Relaxed point defects in SnS4K4 (P-43n)

Each is one defect in a periodic cell, named by the atoms that it adds and removes. Nearby atoms may have rearranged, and its site needn't be the most stable one. Unless it was free, the lattice is the bulk crystal's, which may come from another functional.

Sn in place of one K atom (K31S32Sn9, charge +3), relaxed in r2SCAN+rVV10:
72
Lattice="12.9544 0 0 0 12.9544 0 0 0 12.9544" pbc="T T T"
Sn 9.717 6.556 0.018
Sn 0.331 0.031 0.053
Sn 4.533 1.631 0.652
S 2.015 1.628 1.048
S 4.505 4.221 1.087
K 8.866 11.162 1.176
S 8.396 8.075 1.319
S 6.92 1.839 1.608
S 10.909 5.17 1.553
S 2.211 7.433 1.637
S 4.685 12.146 1.584
S 11.988 11.868 1.695
K 0.956 4.501 1.802
K 11.965 8.377 1.823
K 5.35 8.493 1.886
K 10.825 2.02 2.007
K 7.498 4.979 1.959
K 1.921 10.605 2.135
Sn 6.217 0.148 3.217
S 7.906 11.741 4.136
K 1.75 1.08 4.388
K 4.441 4.356 4.428
K 8.499 8.426 4.48
K 11.219 11.87 4.691
K 10.951 5.388 4.756
S 4.927 1.202 4.853
S 1.257 4.456 4.913
K 2.004 7.495 4.869
S 5.137 7.916 4.943
S 11.651 8.448 4.983
S 11.273 1.962 5.124
S 7.814 5.072 5.058
S 1.549 11.011 5.227
K 8.108 1.988 5.587
K 4.674 10.973 5.623
Sn 12.874 3.18 6.421
Sn 6.424 6.498 6.365
Sn 0.015 9.711 6.522
K 8.246 10.996 7.495
S 1.419 1.799 7.66
S 4.992 5.135 7.706
K 4.584 1.993 7.765
S 7.795 7.878 7.777
S 11.434 11.026 7.833
S 11.631 4.488 8
K 1.872 5.332 8.135
S 1.329 8.425 8.051
K 10.989 7.602 8.292
K 8.493 4.66 8.376
K 11.162 1.152 8.514
K 4.491 8.3 8.539
K 1.76 11.788 8.493
S 7.824 1.501 8.7
S 5.019 11.606 8.651
Sn 6.532 12.9 9.92
K 1.815 2.095 10.715
K 5.508 4.667 10.762
K 7.723 8.3 10.914
K 11.152 11.016 10.978
S 4.934 1.493 11.195
K 11.788 4.592 11.173
K 1.186 8.288 11.22
S 1.89 5.122 11.324
S 7.886 11.537 11.26
S 11.08 7.904 11.549
S 8.469 5.072 11.572
K 4.525 10.801 11.729
S 1.486 11.434 11.666
S 11.797 1.43 11.781
K 8.646 1.938 11.823
S 4.764 7.631 11.779
Sn 3.298 6.132 12.913

Sn in place of one K atom (K31S32Sn9, charge +1), relaxed in r2SCAN+rVV10:
72
Lattice="12.9544 0 0 0 12.9544 0 0 0 12.9544" pbc="T T T"
Sn 3.27 6.357 -0.001
Sn 9.716 6.493 0.035
Sn 0.132 12.927 0
Sn 4.563 1.524 1.01
S 1.791 1.277 1.229
S 4.468 4.64 1.192
K 8.549 11.202 1.17
S 8.405 7.997 1.356
S 11.023 5.151 1.512
S 11.726 11.68 1.505
S 2.045 7.693 1.564
K 1.113 4.406 1.723
S 5.097 11.724 1.749
K 11.902 8.434 1.79
K 5.337 8.382 1.926
S 7.761 1.539 1.954
K 10.927 1.979 1.99
K 7.528 4.742 1.956
K 1.99 10.875 2.049
Sn 6.466 0.041 3.286
K 4.453 4.451 4.414
K 1.741 1.101 4.468
K 8.462 8.391 4.512
S 7.896 11.55 4.508
S 4.943 1.27 4.63
K 11.132 11.806 4.587
K 10.959 5.356 4.691
K 1.929 7.546 4.759
S 1.271 4.483 4.92
S 5.062 7.862 5.042
S 11.614 8.422 4.984
S 11.392 1.9 5.142
S 7.809 5.091 5.098
S 1.505 11.01 5.189
K 8.214 1.994 5.472
K 4.679 10.987 5.495
Sn 6.41 6.478 6.443
Sn 12.907 3.208 6.451
Sn 12.934 9.714 6.5
K 4.659 1.972 7.635
K 8.209 10.994 7.641
S 1.466 1.923 7.784
S 5.025 5.107 7.821
S 7.781 7.865 7.837
S 11.414 11.035 7.808
S 11.582 4.516 7.956
S 1.289 8.415 8.017
K 1.9 5.341 8.206
K 10.954 7.601 8.259
K 1.708 11.845 8.446
K 11.139 1.153 8.507
K 8.436 4.605 8.461
K 4.456 8.397 8.51
S 7.838 1.457 8.606
S 4.924 11.68 8.569
Sn 6.464 12.938 9.88
K 1.968 2.05 10.922
K 5.394 4.653 10.944
K 7.642 8.243 10.988
K 11.041 10.968 10.979
S 7.861 11.453 11.084
K 11.803 4.572 11.152
K 1.123 8.335 11.208
S 5.098 1.438 11.328
S 1.895 5.171 11.399
S 11.005 7.837 11.485
S 1.337 11.453 11.545
S 8.427 4.991 11.64
S 11.705 1.44 11.682
S 4.629 7.856 11.678
K 4.419 11.007 11.765
K 8.539 1.824 11.878

Sn in place of one K atom (K31S32Sn9, charge +2, atomic moments summing to 0.7 μB), relaxed in r2SCAN+rVV10:
72
Lattice="12.9544 0 0 0 12.9544 0 0 0 12.9544" pbc="T T T"
Sn 3.296 6.208 0.006
Sn 9.723 6.517 0.036
Sn 0.198 12.947 0.048
Sn 4.624 1.573 0.823
S 1.901 1.353 1.198
S 4.494 4.371 1.156
K 8.593 11.208 1.18
S 8.402 8.034 1.339
S 10.974 5.155 1.544
S 2.133 7.522 1.627
S 11.776 11.751 1.581
S 7.29 1.685 1.718
S 4.959 11.877 1.678
K 1.037 4.387 1.771
K 11.939 8.416 1.808
K 5.336 8.468 1.904
K 10.744 1.984 1.982
K 7.515 4.881 1.971
K 1.948 10.777 2.082
Sn 6.345 0.095 3.279
K 4.439 4.42 4.43
S 7.946 11.681 4.351
K 1.738 1.094 4.451
K 8.484 8.429 4.498
K 11.202 11.836 4.646
K 10.965 5.378 4.726
S 4.929 1.256 4.752
K 1.966 7.525 4.83
S 1.266 4.478 4.939
S 5.101 7.891 4.99
S 11.634 8.432 4.994
S 11.337 1.936 5.115
S 7.826 5.096 5.088
S 1.526 11.004 5.216
K 8.163 2.007 5.544
K 4.669 10.981 5.562
Sn 12.881 3.196 6.441
Sn 6.421 6.499 6.407
Sn 12.953 9.706 6.523
K 8.24 11.01 7.574
S 1.424 1.868 7.75
K 4.608 1.983 7.713
S 5.015 5.126 7.766
S 7.782 7.888 7.814
S 11.428 11.024 7.835
S 11.587 4.5 7.979
S 1.309 8.408 8.045
K 1.885 5.32 8.187
K 10.964 7.601 8.28
K 8.455 4.638 8.429
K 11.158 1.148 8.525
K 4.476 8.345 8.536
K 1.716 11.809 8.485
S 7.826 1.464 8.637
S 4.943 11.651 8.609
Sn 6.492 12.907 9.891
K 1.903 2.034 10.863
K 5.45 4.662 10.854
K 7.684 8.26 10.962
K 11.084 10.974 11.007
S 7.874 11.472 11.142
K 11.802 4.579 11.166
K 1.164 8.283 11.228
S 5.042 1.469 11.269
S 1.913 5.112 11.377
S 11.05 7.849 11.516
S 8.446 5.026 11.619
S 1.37 11.419 11.62
S 11.745 1.44 11.731
S 4.693 7.725 11.75
K 4.441 10.897 11.733
K 8.604 1.88 11.793
